Relaxed crystal structures

Ti3SnO8 (Immm), relaxed in HSE06:
{"group": "Immm", "cell": {"a": 6.011, "b": 6.544, "c": 6.55}, "sites": [["Ti", "2a", 0, 0, 0], ["Ti", "4f", 0.2511, 0.5, 0], ["Sn", "2b", 0, 0.5, 0.5], ["O", "4i", 0, 0, 0.3079], ["O", "4j", 0.5, 0, 0.3112], ["O", "8n", 0.2381, 0.1993, 0]]}

HfSn2O4 (P42/mbc), relaxed in HSE06:
{"group": "P4_2/mbc", "cell": {"a": 8.782, "c": 6.29}, "sites": [["Hf", "4d", 0, 0.5, 0.25], ["Sn", "8h", 0.1533, 0.1687, 0], ["O", "8g", 0.6689, 0.1689, 0.25], ["O", "8h", 0.1012, 0.6197, 0]]}

SnWO4 (C2/c), relaxed in HSE06:
{"group": "I2/a", "cell": {"a": 5.242, "b": 12.461, "c": 5.683, "beta": 92.08}, "sites": [["Sn", "4e", 0.25, 0.6457, 0], ["W", "4e", 0.25, 0.1377, 0], ["O", "8f", 0.5047, 0.2168, 0.1456], ["O", "8f", 0.3815, 0.4421, 0.2858]]}

SnWO4 (P21/c), relaxed in HSE06:
{"group": "P2_1/a", "cell": {"a": 13.363, "b": 4.947, "c": 5.835, "beta": 104.99}, "sites": [["Sn", "4e", 0.1607, 0.1891, 0.2342], ["W", "4e", 0.073, 0.7501, 0.6252], ["O", "4e", 0.01, 0.0397, 0.7185], ["O", "4e", 0.0676, 0.4329, 0.4116], ["O", "4e", 0.139, 0.6133, 0.8934], ["O", "4e", 0.1884, 0.8887, 0.5423]]}

SnTa2O6 (Pnma), relaxed in HSE06:
{"group": "Pnma", "cell": {"a": 11.197, "b": 7.763, "c": 5.786}, "sites": [["Sn", "4c", 0.0234, 0.25, 0.6136], ["Ta", "8d", 0.1417, 1.0002, 0.0331], ["O", "8d", 0.9877, 0.0172, 0.2137], ["O", "8d", 0.2374, 0.0443, 0.3033], ["O", "4c", 0.1377, 0.25, 0.9509], ["O", "4c", 0.1289, 0.75, 0.1161]]}

HfSnO3 (P21/c), relaxed in HSE06:
{"group": "P2_1/c", "cell": {"a": 11.365, "b": 4.89, "c": 5.827, "beta": 102.27}, "sites": [["Hf", "4e", 0.1197, 0.0022, 0.8934], ["Sn", "4e", 0.36, -0.0042, 0.6753], ["O", "4e", 0.0479, 0.6929, 0.6544], ["O", "4e", 0.1917, 0.3046, 0.137], ["O", "4e", 0.2897, 0.6858, 0.4471]]}

Sn3Ta2O8 (C2/c), relaxed in HSE06:
{"group": "C2/c", "cell": {"a": 28.77, "b": 4.964, "c": 5.62, "beta": 92.21}, "sites": [["Sn", "4e", 0, 0.781, 0.25], ["Sn", "8f", 0.3054, 0.7556, 0.7573], ["Ta", "8f", 0.3982, 0.2525, 0.6287], ["O", "8f", 0.4562, 0.4168, 0.5823], ["O", "8f", 0.4124, 0.0303, 0.889], ["O", "8f", 0.3698, 0.5454, 0.8167], ["O", "8f", 0.3306, 0.0934, 0.5854]]}

TiSnO3 (P21/c), relaxed in HSE06:
{"group": "P2_1/c", "cell": {"a": 10.987, "b": 4.733, "c": 5.543, "beta": 102.67}, "sites": [["Ti", "4e", 0.1107, 0.0037, 0.8855], ["Sn", "4e", 0.3514, 1.0061, 0.6804], ["O", "4e", 0.0465, 0.6929, 0.6595], ["O", "4e", 0.1768, 0.2974, 0.1494], ["O", "4e", 0.2794, 0.6658, 0.4684]]}

Sn2Ta2O7 (C2/c), relaxed in r2SCAN:
{"group": "C2/c", "cell": {"a": 24.364, "b": 5.001, "c": 5.568, "beta": 100.5}, "sites": [["Sn", "8f", 0.3164, 0.7558, 0.8034], ["Ta", "8f", 0.4269, 0.2512, 0.7537], ["O", "4e", 0, 0.1113, 0.25], ["O", "8f", 0.4407, 0.0466, 0.0326], ["O", "8f", 0.3949, 0.557, 0.9078], ["O", "8f", 0.3451, 0.1042, 0.6607]]}

Sn2Nb2O7 (C2/c), relaxed in r2SCAN:
{"group": "C2/c", "cell": {"a": 24.32, "b": 5.015, "c": 5.617, "beta": 101.34}, "sites": [["Sn", "8f", 0.3163, 0.7584, 0.8052], ["Nb", "8f", 0.4271, 0.2542, 0.7697], ["O", "4e", 0, 0.1132, 0.25], ["O", "8f", 0.4415, 0.0482, 0.037], ["O", "8f", 0.3945, 0.5579, 0.9067], ["O", "8f", 0.3458, 0.1001, 0.6592]]}

Sn2Nb2O7 (C2/c), relaxed in HSE06:
{"group": "C2/c", "cell": {"a": 24.349, "b": 5.017, "c": 5.625, "beta": 101.16}, "sites": [["Sn", "8f", 0.3172, 0.7586, 0.8027], ["Nb", "8f", 0.4269, 0.2531, 0.7653], ["O", "4e", 0, 0.1206, 0.25], ["O", "8f", 0.4407, 0.0448, 0.027], ["O", "8f", 0.3949, 0.5542, 0.9049], ["O", "8f", 0.3461, 0.1, 0.6547]]}

Sn2Nb2O7 (P2/c), relaxed in r2SCAN:
{"group": "P2/c", "cell": {"a": 12.269, "b": 5.027, "c": 5.608, "beta": 93.13}, "sites": [["Sn", "4g", 0.1431, 0.7594, -0.0049], ["Nb", "4g", 0.3584, 0.2543, 0.1491], ["O", "2f", 0.5, 0.3867, 0.25], ["O", "4g", 0.3864, 0.0492, 0.8967], ["O", "4g", 0.2946, 0.5585, 0.9781], ["O", "4g", 0.2005, 0.1022, 0.1713]]}

Sn2Nb2O7 (Pbcn), relaxed in HSE06:
{"group": "Pbcn", "cell": {"a": 23.982, "b": 5.022, "c": 5.615}, "sites": [["Sn", "8d", 0.3179, 0.7589, 0.956], ["Nb", "8d", 0.4272, 0.2533, 0.8268], ["O", "4c", 0.5, 0.3796, 0.75], ["O", "8d", 0.4409, 0.0452, 0.0774], ["O", "8d", 0.3952, 0.5544, 0.9933], ["O", "8d", 0.3468, 0.1004, 0.7841]]}

ZrSnO3 (P21/c), relaxed in r2SCAN:
{"group": "P2_1/c", "cell": {"a": 11.372, "b": 4.906, "c": 5.856, "beta": 102.42}, "sites": [["Zr", "4e", 0.1209, 0.0028, 0.8942], ["Sn", "4e", 0.363, 0.9952, 0.6772], ["O", "4e", 0.0481, 0.6924, 0.6543], ["O", "4e", 0.1941, 0.3062, 0.1364], ["O", "4e", 0.2923, 0.6886, 0.4466]]}

Sn2Ta2O7 (P2/c), relaxed in r2SCAN:
{"group": "P2/c", "cell": {"a": 12.34, "b": 5.012, "c": 5.559, "beta": 93.95}, "sites": [["Sn", "4g", 0.1432, 0.7566, 0.9951], ["Ta", "4g", 0.3578, 0.2512, 0.1642], ["O", "2f", 0.5, 0.3887, 0.25], ["O", "4g", 0.3848, 0.0474, 0.8999], ["O", "4g", 0.2954, 0.5578, 0.9765], ["O", "4g", 0.199, 0.1065, 0.1674]]}

ZrSnO3 (P21/c), relaxed in HSE06:
{"group": "P2_1/c", "cell": {"a": 11.393, "b": 4.903, "c": 5.847, "beta": 102.27}, "sites": [["Zr", "4e", 0.12, 0.0032, 0.8932], ["Sn", "4e", 0.3606, 0.9942, 0.6754], ["O", "4e", 0.0479, 0.6923, 0.6534], ["O", "4e", 0.1927, 0.3058, 0.1359], ["O", "4e", 0.2904, 0.6871, 0.4458]]}

ZrSnO3 (P21/c), relaxed in HSE06:
{"group": "P2_1/c", "cell": {"a": 10.23, "b": 5.227, "c": 5.342, "beta": 94.65}, "sites": [["Zr", "4e", 0.1365, 0.0365, 0.1856], ["Sn", "4e", 0.3625, 0.973, 0.7269], ["O", "4e", 0.0308, 0.3209, 0.3492], ["O", "4e", 0.2295, 0.7496, 0.4409], ["O", "4e", 0.27, 0.2442, 0.4737]]}

ZrSnO3 (P21/c), relaxed in HSE06:
{"group": "P2_1/c", "cell": {"a": 20.486, "b": 5.243, "c": 5.333, "beta": 94.68}, "sites": [["Zr", "4e", 0.0557, 0.959, 0.7718], ["Zr", "4e", 0.1921, 0.0382, 0.1447], ["Sn", "4e", 0.3047, 0.9731, 0.6864], ["Sn", "4e", 0.4428, 0.0102, 0.232], ["O", "4e", 0.0118, 0.2431, 0.5198], ["O", "4e", 0.1078, 0.6739, 0.6148], ["O", "4e", 0.1399, 0.327, 0.3045], ["O", "4e", 0.2385, 0.7504, 0.4018], ["O", "4e", 0.2586, 0.2439, 0.4326], ["O", "4e", 0.505, 0.25, 0.5016]]}
